Relaxed structures: amorphous Hf52Ti27Al11La10 oxide

A learned potential made each cell by melting and quenching, and DFT then relaxed it at 0 K.

A cell of the glass, with its volume free (Al4Hf18La4O66Ti9), relaxed in r2SCAN+rVV10:
101
Lattice="10.6538 0 0 0 10.6538 0 0 0 10.6538" pbc="T T T"
O 9.516 0.961 0.073
O 1.079 2.713 0.175
O 7.202 3.05 0.198
Ti 5.994 4.843 0.235
Hf 3.001 9.623 0.2
La 5.366 1.512 0.382
O 9.28 7.244 0.442
O 2.392 7.771 0.576
O 1.362 10.606 0.947
Hf 9.083 2.759 0.998
O 4.884 3.717 1.337
O 7.128 7.961 1.443
O 9.394 4.833 1.456
O 2.743 5.298 1.538
O 6.732 0.044 1.569
Ti 1.325 1.609 1.669
O 6.816 5.354 1.732
Al 8.147 6.511 1.698
O 4.033 10.354 1.823
O 3.041 2.154 2.139
O 4.381 7.569 2.227
Hf 5.696 8.95 2.428
O 10.634 2.834 2.5
O 7.912 2.449 2.601
Ti 3.507 4.05 2.59
La 10.138 8.822 2.585
O 0.567 6.532 2.682
Hf 2.555 7.137 2.682
O 9.477 0.382 2.828
O 1.664 8.869 3.254
Hf 10.58 4.88 3.434
Hf 7.386 0.672 3.475
O 8.554 6.512 3.469
Hf 3.346 0.501 3.595
O 1.347 0.888 3.58
O 7.753 9.251 3.565
O 1.862 4.173 3.901
La 6.934 4.193 3.937
O 4.481 4.969 3.85
O 5.456 10.487 3.96
Hf 10.188 1.687 4.207
O 5.616 7.927 4.433
O 6.207 2.115 4.46
O 9.263 3.555 4.66
O 2.834 7.008 4.725
O 3.394 9.6 4.81
O 3.582 2.034 4.914
Hf 7.632 7.777 4.868
O 10.338 8.291 5.033
O 8.642 0.817 5.245
Hf 1.695 8.611 5.385
O 10.543 5.472 5.472
O 6.627 6.035 5.626
Hf 4.518 6.21 5.615
Ti 5.066 9.446 5.66
O 0.601 2.441 5.805
Hf 2.346 3.404 5.823
Al 5.182 2.042 5.936
O 4.862 3.835 6.234
O 6.905 9.495 6.174
Al 10.197 6.993 6.361
O 1.792 10.275 6.569
O 4.567 0.35 6.713
Hf 9.899 3.873 6.697
O 2.905 5.23 6.704
O 8.524 7.399 6.651
O 4.432 8.058 6.763
O 6.611 1.956 7.037
O 1.146 7.391 7.005
Hf 7.838 0.391 7.053
O 7.97 4.267 7.221
O 3.203 2.457 7.571
Ti 2.887 0.323 7.746
O 9.197 1.998 7.685
O 1.056 3.949 7.716
O 5.232 5.888 7.741
Hf 7.292 6.158 7.684
Ti 4.331 4.226 8.003
O 9.992 5.836 7.985
Ti 1.515 5.85 8.048
O 9.264 10.107 8.327
O 1.161 1.117 8.575
O 6.702 7.883 8.66
Hf 7.512 2.927 8.777
O 2.917 6.768 8.822
O 3.161 9.474 8.797
Hf 4.687 7.798 8.881
Ti 10.061 0.928 8.989
O 5.55 3.527 9.139
O 7.136 0.87 9.196
Ti 2.156 2.625 9.359
O 3.047 4.279 9.461
O 7.522 5.389 9.616
O 9.398 3.518 9.692
O 3.306 1.244 9.891
O 1.04 5.724 9.963
Hf 9.73 5.532 10.085
La 7.644 9.34 10.267
O 4.762 6.15 10.391
O 5.051 9.148 10.434
Al 2.814 6.017 10.499

A cell of the glass, with its volume free (Al3Hf18La3O65Ti10), relaxed in r2SCAN+rVV10:
99
Lattice="10.8026 0 0 0 10.8026 0 0 0 10.8026" pbc="T T T"
Hf 9.817 6.356 0.066
O 1.122 6.595 0.098
O 9.103 10.774 0.059
Ti 8.788 1.685 0.269
Ti 3.416 4.317 0.622
O 5.804 7.405 0.578
O 1.627 4.065 0.787
O 1.404 9.851 0.79
Hf 5.343 2.027 0.946
O 5.477 4.185 1.002
Hf 5.159 9.304 1.058
Hf 8.794 9.053 1.222
O 1.377 1.531 1.631
Hf 6.466 5.848 1.64
O 4.144 0.336 1.667
O 10.258 5.14 1.713
O 10.538 7.744 1.786
O 7.024 9.697 1.765
O 9.284 2.195 1.976
O 3.414 5.652 1.991
O 3.784 2.801 2.124
O 8.116 7.048 2.128
Hf 0.335 3.194 2.175
Hf 1.422 6.193 2.174
Hf 0.742 9.38 2.533
Ti 2.823 1.244 2.585
O 6.642 1.807 2.595
O 7.564 4.466 2.804
O 4.824 8.859 2.944
O 9.655 9.95 2.876
O 2.131 7.945 3.045
O 1.618 4.374 3.253
Ti 8.07 2.812 3.369
Hf 9.182 5.853 3.406
O 5.737 6.143 3.545
O 2.023 10.513 3.818
O 9.729 3.917 3.867
La 4.115 4.272 3.974
La 6.905 10.372 4.029
O 0.61 2.247 4.058
O 0.182 6.213 4.141
O 3.15 1.941 4.383
Hf 3.47 8.98 4.351
O 8.015 2.064 5.035
Hf 0.634 4.21 5.066
O 4.712 10.503 5.067
O 7.958 5.818 5.16
Ti 6.1 6.706 5.209
O 4.288 7.425 5.398
O 6.965 8.333 5.356
Hf 1.416 1.13 5.459
O 2.516 5.027 5.542
Al 4.28 1.302 5.588
O 5.419 2.606 5.587
O 1.978 8.42 5.786
O 5.486 5.186 6.169
Ti 2.694 6.691 6.305
O 7.738 10.591 6.279
O 0.389 10.519 6.443
O 10.103 4.765 6.497
O 0.83 2.713 6.62
O 9.421 7.538 6.587
Al 7.874 1.469 6.71
O 2.99 1.13 6.765
Ti 8.609 5.857 6.849
Hf 0.363 8.463 7.063
Ti 5.496 3.654 7.18
O 1.041 6.521 7.203
Hf 7.867 8.845 7.236
O 3.84 3.46 7.59
O 7.189 6.861 7.626
O 9.368 1.667 7.667
O 6.423 1.679 7.848
Al 10.443 0.308 7.992
O 8.243 4.172 7.951
O 3.364 6.691 7.952
Hf 10.335 3.551 8.145
O 9.585 9.581 8.1
O 6.233 9.382 8.403
Hf 2.698 2.182 8.621
O 1.456 3.849 8.844
O 1.331 8.559 8.792
Ti 5.597 0.219 8.857
O 5.919 4.477 8.923
O 3.776 0.316 8.952
O 1.091 0.767 8.958
O 10.312 5.514 9.11
Hf 1.704 5.888 9.118
La 5.28 6.94 9.157
Ti 7.466 4.009 9.659
Hf 2.255 9.891 9.849
O 9.581 2.93 10.028
O 3.491 5.466 10.048
O 3.833 2.567 10.306
O 8.895 7.983 10.349
O 3.887 8.85 10.327
O 5.855 0.238 10.629
O 7.117 2.426 10.645
O 7.865 5.363 10.783

A cell of the glass, with its volume free (Al4Hf18La4O66Ti9), relaxed in r2SCAN+rVV10:
101
Lattice="11.0107 0 0 0 11.0107 0 0 0 11.0107" pbc="T T T"
O 10.674 9.558 0.079
O 8.069 0.449 0.232
Ti 9.556 1.907 0.163
O 9.603 6.09 0.18
O 10.281 3.564 0.505
Ti 3.095 4.874 0.484
O 7.894 8.642 0.478
O 1.36 5.122 0.826
O 2.211 9.171 0.907
O 5.696 2.201 1.244
O 6.899 5.991 1.217
O 0.981 0.577 1.394
Al 3.778 9.765 1.441
O 0.331 7.397 1.693
O 9.528 1.449 1.906
Hf 10.659 5.434 1.934
O 6.05 10.809 1.999
Hf 0.453 9.336 2.059
Hf 8.054 0.013 2.331
O 3.491 5.191 2.336
O 4.63 8.602 2.446
O 3.522 0.237 2.458
O 9.558 9.818 2.624
O 8.938 4.429 2.841
Ti 7.691 5.838 2.804
Ti 1.76 1.009 2.882
Hf 4.88 1.711 2.927
O 2.92 2.597 2.851
O 0.444 3.547 2.882
O 8.979 7.049 2.971
Ti 2.169 4.274 3.32
Al 5.635 9.659 3.503
Hf 9.777 2.608 3.585
O 0.876 5.81 3.6
O 1.598 10.251 3.588
O 7.981 1.39 3.779
O 7.379 9.441 3.807
Al 9.028 8.663 4.009
O 0.228 1.197 4.126
O 10.911 8.612 4.133
O 6.54 6.266 4.217
La 4.078 6.876 4.151
O 5.283 3.151 4.339
O 5.452 0.295 4.408
O 2.906 4.523 4.961
O 4.693 9.003 4.975
Hf 0.306 6.947 5.127
Hf 0.369 10.527 5.272
O 3.357 1.559 5.41
O 9.542 2.948 5.472
O 2.193 7.376 5.466
O 9.336 10.008 5.516
O 8.997 7.381 5.562
Ti 4.114 3.169 5.688
La 7.435 0.528 5.823
Hf 4.092 10.726 5.87
Hf 7.064 6.526 6.12
O 2.199 10.115 6.239
O 10.993 5.324 6.383
Al 9.583 4.227 6.578
O 5.182 6.275 6.666
O 7.956 4.892 6.798
O 0.159 8.305 6.84
O 0.06 0.72 6.856
O 7.164 8.422 7.057
O 5.213 2.975 7.156
Hf 9.241 8.739 7.23
O 5.569 10.697 7.172
Hf 2.209 8.413 7.313
O 7.942 2.061 7.449
O 2.616 3.705 7.698
Ti 1.329 4.933 7.737
O 2.43 6.417 7.943
O 4.135 8.543 8.015
Hf 9.81 1.481 8.074
O 10.302 3.524 8.055
O 9.018 10.52 8.233
Ti 5.901 9.178 8.287
Hf 6.863 3.466 8.53
O 3.235 1.188 8.648
Hf 4.488 6.381 8.639
Ti 3.934 2.757 8.868
O 5.218 4.623 9.038
O 1.541 9.101 9.027
O 9.036 7.986 9.129
O 0.466 5.386 9.26
O 7.88 5.155 9.38
O 6.078 7.42 9.358
O 5.735 2.08 9.517
O 6.645 10.129 9.586
O 10.628 1.107 9.902
O 8.497 2.733 9.856
Hf 9.724 4.528 9.867
La 1.873 0.023 10.189
Hf 8.9 9.761 10.243
O 3.231 3.327 10.522
O 3.398 6.316 10.458
La 1.023 7.387 10.505
Hf 7.671 6.892 10.604
Hf 5.921 0.658 10.929
O 4.236 10.624 10.955

A cell of the glass, with its volume free (Al5Hf18La3O66Ti9), relaxed in r2SCAN+rVV10:
101
Lattice="10.7972 0 0 0 10.7972 0 0 0 10.7972" pbc="T T T"
O 2.025 3.669 0.054
O 6.535 0.833 0.21
O 7.599 9.033 0.195
O 4.774 2.955 0.405
O 10.169 10.673 0.455
La 3.886 5.139 0.628
Al 0.477 4.263 0.73
O 1.651 0.898 0.915
Hf 6.695 7.12 0.94
O 10.32 2.773 1.016
Hf 9.515 8.848 1.106
O 4.373 10.359 1.276
Al 0.007 1.19 1.444
O 1.448 5.648 1.45
O 6.1 5.348 1.592
O 7.175 2.78 1.791
O 3.184 8.06 1.798
Hf 5.506 1.645 1.993
O 8.412 7.313 2.027
O 0.26 8.162 2.15
O 3.501 2.02 2.234
Ti 1.643 7.166 2.415
O 5.887 8.245 2.609
O 9.024 4.518 2.84
Ti 4.368 9.502 2.869
O 0.347 0.734 3.047
O 8.896 9.724 2.988
Hf 7.068 4.35 3.192
O 5.697 10.751 3.543
Hf 2.105 1.637 3.654
O 1.064 3.595 3.719
Hf 7.694 8.196 3.701
O 5.684 2.882 3.797
O 3.091 10.625 3.828
O 3.841 5.426 3.905
O 6.746 6.216 4.061
O 1.398 6.45 4.126
Hf 9.85 3.753 4.396
O 3.747 8.36 4.403
O 9.431 1.879 4.489
Hf 9.944 10.791 4.568
Ti 2.35 4.686 4.66
Hf 4.976 6.858 4.844
O 0.656 9.178 4.772
O 3.139 2.99 4.938
O 7.902 4.05 5.139
O 9.139 7.908 5.105
Al 4.841 2.759 5.341
O 1.246 0.781 5.353
O 6.487 8.352 5.423
Hf 0.268 7.369 5.548
O 7.908 10.621 5.5
Hf 2.515 9.68 5.585
Hf 5.947 10.412 5.58
O 10.411 5.304 5.708
O 4.736 1.166 6.023
O 2.128 5.124 6.452
O 9.94 0.113 6.693
O 5.481 3.772 6.654
O 4.325 6.536 6.665
O 4.485 9.468 6.713
Ti 8.286 7.836 6.834
O 1.737 8.005 6.779
O 0.429 3 6.96
Hf 7.547 4.217 7.093
O 7.363 6.315 7.125
O 2.52 0.046 7.258
O 8.391 2.395 7.281
Ti 0.276 4.704 7.333
Ti 8.252 0.657 7.355
Hf 0.781 1.035 7.354
O 10.013 7.413 7.507
O 6.403 0.357 7.695
Al 2.932 6.082 7.82
Hf 4.327 0.265 8.087
O 7.627 8.9 8.071
O 9.336 4.782 8.153
Al 4.962 3.667 8.404
La 5.575 7.485 8.385
O 0.464 9.965 8.547
O 1.166 5.876 8.592
O 4.054 2.198 8.748
Hf 0.957 8.008 8.804
O 6.641 3.819 8.935
O 4.03 5.087 8.895
O 3.049 7.642 8.965
O 8.483 0.568 9.231
O 1.178 1.569 9.279
O 5.238 9.646 9.435
Ti 9.267 6.161 9.54
Ti 7.024 10.354 9.841
O 3.08 10.783 9.813
O 7.552 6.43 9.993
Ti 1.049 10.695 10.137
O 10.095 7.72 10.161
La 8.098 2.761 10.522
O 1.561 8.902 10.6
Hf 3.034 1.993 10.693
O 9.879 5.006 10.724
O 4.959 7.332 10.746
Hf 3.606 8.943 10.711

A cell of the glass, with its volume free (Al3Hf18La3O65Ti10), relaxed in r2SCAN+rVV10:
99
Lattice="10.7617 0 0 0 10.7617 0 0 0 10.7617" pbc="T T T"
Ti 1.162 1.63 0.41
O 4.745 1.815 0.66
O 6.502 8.606 0.839
Hf 8.609 8.958 0.791
O 6.858 5.872 1.021
Hf 8.234 4.242 1.077
O 9.073 2.272 1.249
Hf 5.747 10.645 1.208
O 10.455 8.423 1.402
O 7.954 0.021 1.466
Hf 1.155 4.908 1.464
La 2.348 8.92 1.537
O 1.589 0.383 1.596
O 1.088 2.93 1.799
O 3.174 4.564 1.772
O 9.918 5.357 1.815
Ti 4.187 3.012 1.851
Al 6.378 7.293 2.102
O 4.583 6.923 2.283
O 8.261 7.531 2.53
O 4.358 9.84 2.525
O 1.275 6.621 2.63
Ti 10.133 7.12 2.604
O 5.396 3.94 2.79
O 6.27 1.031 2.931
Hf 8.401 1.438 3.047
O 7.92 3.519 2.955
O 3.534 1.852 3.145
Ti 4.242 5.497 3.281
O 10.375 0.881 3.471
O 6.252 8.321 3.537
Hf 1.494 1.652 3.573
O 1.325 9.095 3.58
Al 4.947 1.202 4.065
Al 4.78 9.069 4.081
O 10.09 7.829 4.362
O 8.573 9.996 4.36
O 2.856 5.596 4.473
Hf 6.818 3.981 4.602
O 5.541 5.642 4.614
Hf 7.907 8.159 4.678
O 1.382 3.169 4.751
O 8.14 5.697 4.813
Hf 1.64 7.334 4.75
Hf 10.652 10.021 4.788
O 3.531 8.199 4.94
O 8.083 2.143 4.992
O 5.239 2.633 4.992
O 4.64 10.571 5.055
O 1.794 0.425 5.178
O 0.272 5.672 5.338
O 6.197 8.549 5.933
Ti 9.379 5.908 6.107
O 1.204 8.873 6.104
O 10.074 0.644 6.223
Hf 1.834 4.504 6.151
Hf 3.116 10.118 6.403
Ti 8.255 1.153 6.599
O 6.614 3.849 6.638
O 8.689 7.586 6.556
O 6.417 0.897 6.728
La 4.724 6.449 6.735
Ti 4.876 2.755 6.841
O 3.763 4.234 6.798
O 2.118 6.467 6.787
O 3.572 1.484 7.21
O 8.193 10.084 7.241
Ti 6.365 9.807 7.258
O 9.045 4.706 7.4
O 3.511 8.297 7.538
O 0.812 3.842 7.785
La 0.743 1.229 7.93
Hf 1.358 8.106 8.041
O 2.237 10.25 8.208
O 4.773 10.257 8.166
O 8.496 1.994 8.278
O 10.519 6.769 8.29
O 10.649 9.422 8.267
Hf 8.946 8.52 8.416
Hf 7.416 3.86 8.535
O 5.476 2.733 8.63
O 6.397 5.586 8.643
O 6.751 8.444 8.558
Ti 10.573 5.011 8.892
Ti 3.805 8.865 9.337
Hf 4.425 1.168 9.378
O 9.114 4.557 9.902
O 4.589 7.378 9.927
O 2.135 8.257 9.924
O 8.795 10.038 9.917
O 2.479 1.818 9.952
Hf 6.526 6.992 9.984
O 6.4 0.53 10.109
O 10.523 1.348 10.058
O 8.554 7.467 10.17
Hf 8.352 1.261 10.339
O 1.011 5.102 10.319
O 7.237 3.114 10.485
O 4.085 10.164 10.671

A cell of the glass, with its volume free (Al4Hf18La4O66Ti9), relaxed in r2SCAN+rVV10:
101
Lattice="10.6879 0 0 0 10.6879 0 0 0 10.6879" pbc="T T T"
O 0.589 3.608 0.241
Hf 2.778 7.371 0.333
O 9.681 6.484 0.432
Hf 9.615 2.268 0.637
O 4.912 0.728 0.708
Ti 2.013 2.723 0.726
O 0.972 8.187 0.945
O 3.323 9.368 0.897
O 6.315 3.828 0.994
Hf 8.254 5.289 1.04
O 9.507 10.057 0.975
O 5.511 8.394 1.309
Hf 6.448 1.817 1.602
O 4.267 6 1.605
O 1.828 6.055 1.876
Al 4.813 10.035 1.895
O 0.668 1.88 2.039
O 8.94 3.702 2.11
O 8.517 1.351 2.236
La 1.359 10.257 2.274
O 2.589 3.46 2.457
O 7.182 6.103 2.542
O 6.475 10.642 2.466
Al 3.099 5.142 2.684
Ti 5.703 7.333 2.688
Hf 8.482 9.956 2.694
Ti 0.543 7.062 2.785
O 9.63 8.127 2.756
O 3.731 10.629 3.224
O 9.901 5.708 3.352
O 7.042 8.448 3.367
O 6.72 2.653 3.487
Al 1.329 2.691 3.56
O 1.714 8.316 3.55
Ti 8.627 2.7 3.655
O 10.072 10.484 3.822
Hf 8.415 6.994 4.016
O 4.514 7.959 3.975
O 10.427 3.154 4.316
O 3.73 5.46 4.311
O 1.694 1.286 4.61
O 4.441 2.512 4.552
O 1.186 6.261 4.613
O 8.218 1.219 4.997
O 1.922 3.807 4.974
Hf 3.535 0.558 5.086
O 8.131 3.898 5.135
Ti 10.655 4.989 5.075
O 6.744 6.459 5.148
Hf 2.836 7.465 5.108
O 8.463 8.698 5.233
Hf 6.433 2.127 5.515
Ti 3.847 3.961 5.48
O 5.482 0.368 5.777
O 9.274 6.254 5.836
La 5.997 8.693 5.817
Hf 9.581 10.545 5.771
O 2.902 9.429 5.921
O 5.711 4.012 6.178
Ti 7.283 5.072 6.191
O 0.016 8.92 6.406
Hf 1.181 2.545 6.496
O 3.248 2.218 6.604
O 4.366 7.155 6.676
O 0.106 4.251 6.788
O 0.107 0.938 6.984
O 1.924 7.107 7.029
Hf 9.061 7.885 7.135
O 8.355 9.859 7.327
O 3.341 4.658 7.367
O 7.243 2.084 7.522
O 7.067 7.418 7.717
Hf 1.562 9.072 7.692
O 8.075 4.863 7.848
Ti 3.355 6.43 8.027
O 2.401 0.165 8.245
O 1.559 2.663 8.517
Hf 3.683 2.826 8.535
O 10.238 7.371 8.643
O 4.779 1.236 8.864
O 5.42 3.952 8.934
La 7.232 0.119 9.039
Al 0.842 0.888 9.014
Hf 7.333 3.424 8.966
La 0.065 5.046 9.064
O 2.821 8.475 9.211
O 5.431 9.26 9.156
O 0.307 9.775 9.211
Ti 6.421 7.656 9.413
O 9.984 1.478 9.602
O 4.599 6.684 9.589
O 2.138 6.035 9.651
Hf 3.743 10.392 9.776
O 7.92 8.575 9.985
O 8.873 3.966 10.225
O 6.861 5.988 10.363
O 3.454 3.574 10.53
Hf 9.968 8.455 10.456
O 2.058 1.022 10.601
O 7.545 1.847 10.561
Hf 5.05 4.945 10.684
